Relaxed point defects in AlFe7Co8 (Pm-3m)

Each is one defect in a periodic cell, named by the atoms that it adds and removes. Nearby atoms may have rearranged, and its site needn't be the most stable one. Unless it was free, the lattice is the bulk crystal's, which may come from another functional.

One Fe vacancy (Al4Co32Fe27, net moment 132.1 μB), relaxed in r2SCAN:
63
Lattice="5.6761 -5.6761 -5.6761 5.6761 5.6761 -5.6761 5.6761 5.6761 5.6761" pbc="T T T"
Co 9.921 1.431 -9.907
Fe 11.438 2.782 -8.458
Co 7.11 -1.44 -7.106
Co 9.891 1.435 -7.111
Co 9.921 4.231 -7.107
Fe 5.67 -2.839 -5.667
Al 5.678 -0.011 -5.665
Fe 8.511 -0.009 -5.667
Fe 8.51 2.839 -5.669
Fe 11.379 2.808 -5.703
Fe 8.513 5.67 -5.667
Al 11.341 5.679 -5.665
Fe 14.189 5.667 -5.67
Co 4.242 -1.444 -4.232
Co 7.102 -1.444 -4.232
Co 7.11 1.43 -4.236
Co 9.923 1.426 -4.247
Co 7.107 4.245 -4.231
Co 9.908 4.242 -4.232
Co 12.783 4.231 -4.245
Co 9.908 7.102 -4.232
Co 12.782 7.11 -4.236
Fe 2.838 -2.837 -2.839
Fe 2.839 -0.007 -2.834
Fe 5.67 -0.009 -2.837
Fe 8.515 -0.029 -2.839
Fe 2.839 2.839 -2.839
Fe 5.669 2.835 -2.839
Fe 8.515 2.839 -2.839
Fe 11.345 2.839 -2.834
Fe 5.703 5.703 -2.808
Fe 11.343 5.67 -2.837
Fe 14.186 5.669 -2.839
Fe 8.458 5.762 -2.782
Co 8.427 8.427 -2.751
Co 7.092 -1.397 -1.416
Co 1.432 1.433 -1.431
Co 4.235 1.434 -1.43
Co 7.108 1.431 -1.433
Co 9.912 1.43 -1.434
Co 4.247 4.247 -1.426
Co 7.111 4.215 -1.435
Co 9.906 4.245 -1.431
Co 9.955 7.092 -1.416
Co 12.783 7.109 -1.433
Co 9.908 9.908 -1.426
Co 12.782 9.912 -1.434
Al 5.73 5.731 -0.054
Fe 8.458 8.458 -0.086
Fe 2.839 2.839 0.029
Fe 5.667 2.835 0.009
Fe 8.515 2.835 0.007
Fe 8.484 5.703 -0.027
Fe 11.343 8.513 0.006
Al 11.341 11.341 -0.002
Co 1.416 1.416 1.397
Co 4.244 4.244 1.432
Co 7.102 4.247 1.429
Co 9.906 7.107 1.431
Co 9.908 9.909 1.434
Co 7.111 7.111 1.461
Fe 5.647 2.839 2.837
Fe 5.667 5.667 2.841

One Co vacancy (Al4Co31Fe28, net moment 133.8 μB), relaxed in r2SCAN:
63
Lattice="5.6761 -5.6761 -5.6761 5.6761 5.6761 -5.6761 5.6761 5.6761 5.6761" pbc="T T T"
Fe 8.513 -0.004 -8.511
Co 7.109 -1.44 -7.107
Co 7.109 1.434 -7.11
Co 9.922 1.433 -7.117
Fe 8.518 -0.004 -5.681
Fe 8.517 2.837 -5.68
Fe 11.348 2.842 -5.68
Fe 5.709 -2.87 -5.643
Co 4.246 -1.44 -4.243
Co 7.108 -1.422 -4.244
Co 4.242 1.434 -4.243
Co 7.111 1.43 -4.241
Co 9.918 1.433 -4.242
Co 7.113 4.216 -4.239
Co 9.912 4.246 -4.243
Co 12.786 4.242 -4.243
Co 4.253 4.253 -4.247
Fe 5.716 -2.883 -2.883
Fe 5.709 5.709 -2.87
Fe 8.469 5.716 -2.883
Fe 2.837 -2.833 -2.833
Fe 2.841 -0.004 -2.839
Fe 5.672 -0.004 -2.834
Fe 8.518 -0.003 -2.834
Fe 2.843 2.843 -2.839
Fe 5.672 2.837 -2.835
Fe 8.519 2.837 -2.833
Fe 11.348 2.841 -2.839
Fe 11.348 5.672 -2.834
Co 1.429 -1.424 -1.424
Co 4.242 -1.437 -1.437
Co 7.108 -1.442 -1.442
Co 4.236 1.433 -1.43
Co 7.11 1.433 -1.434
Co 9.929 1.429 -1.424
Co 4.239 4.239 -1.434
Co 7.109 4.246 -1.44
Co 9.915 4.242 -1.437
Co 7.108 7.108 -1.422
Co 9.91 7.108 -1.442
Fe 2.806 0.033 0.033
Al 5.676 -0.003 -0.003
Fe 8.513 -0.003 -0.003
Fe 2.793 2.793 0.04
Fe 5.672 2.842 -0.004
Fe 8.513 2.841 -0.004
Al 5.673 5.673 -0.001
Fe 8.518 5.672 -0.004
Al 11.349 5.676 -0.003
Fe 8.518 8.518 -0.003
Fe 11.349 8.513 -0.003
Al 0.057 0.057 0.057
Co 4.254 1.432 1.432
Co 7.106 1.435 1.435
Co 9.892 1.437 1.437
Co 4.234 4.234 1.432
Co 7.109 4.242 1.434
Co 7.111 7.111 1.43
Fe 2.802 2.802 2.802
Fe 5.673 2.842 2.842
Fe 5.673 5.673 2.837
Co 4.246 4.246 4.246
Co 7.113 7.113 4.216

One Al vacancy (Al3Co32Fe28, net moment 135.1 μB), relaxed in r2SCAN:
63
Lattice="5.6761 -5.6761 -5.6761 5.6761 5.6761 -5.6761 5.6761 5.6761 5.6761" pbc="T T T"
Fe 8.529 0 -8.529
Co 7.112 -1.431 -7.112
Co 7.112 1.431 -7.112
Co 9.916 1.436 -7.107
Fe 5.676 -2.854 -5.676
Al 5.676 0 -5.676
Fe 8.514 0 -5.676
Fe 11.352 2.838 -5.676
Fe 5.676 2.854 -5.676
Fe 8.5 2.853 -5.676
Co 4.259 -4.259 -4.259
Co 4.259 4.259 -4.259
Co 7.093 4.259 -4.259
Co 4.24 -1.431 -4.24
Co 7.112 -1.431 -4.24
Co 4.24 1.431 -4.24
Co 7.112 1.431 -4.24
Co 9.916 1.436 -4.245
Co 9.921 4.24 -4.24
Co 12.783 4.24 -4.24
Fe 5.676 -2.853 -2.853
Fe 5.676 2.853 -2.853
Fe 5.676 5.676 -2.854
Fe 8.5 5.676 -2.853
Fe 2.838 -2.838 -2.838
Fe 2.823 0 -2.823
Fe 5.676 0 -2.838
Fe 8.529 0 -2.823
Fe 2.838 2.838 -2.838
Fe 8.514 2.838 -2.838
Fe 11.352 2.823 -2.823
Fe 11.352 5.676 -2.838
Co 1.417 -1.417 -1.417
Co 4.245 -1.436 -1.436
Co 7.107 -1.436 -1.436
Co 1.417 1.417 -1.417
Co 4.245 1.436 -1.436
Co 7.107 1.436 -1.436
Co 9.936 1.417 -1.417
Co 4.24 4.24 -1.431
Co 7.112 4.24 -1.431
Co 9.916 4.245 -1.436
Co 7.112 7.112 -1.431
Co 9.916 7.107 -1.436
Fe 2.822 0 0
Al 5.676 0 0
Fe 8.53 0 0
Fe 2.823 2.823 0
Fe 5.676 2.838 0
Fe 8.529 2.823 0
Al 5.676 5.676 0
Fe 8.514 5.676 0
Fe 8.529 8.529 0
Co 1.417 1.417 1.417
Co 4.245 1.436 1.436
Co 7.107 1.436 1.436
Co 4.24 4.24 1.431
Co 7.112 4.24 1.431
Co 7.112 7.112 1.431
Fe 2.838 2.838 2.838
Fe 5.676 2.853 2.853
Fe 5.676 5.676 2.854
Co 4.259 4.259 4.259
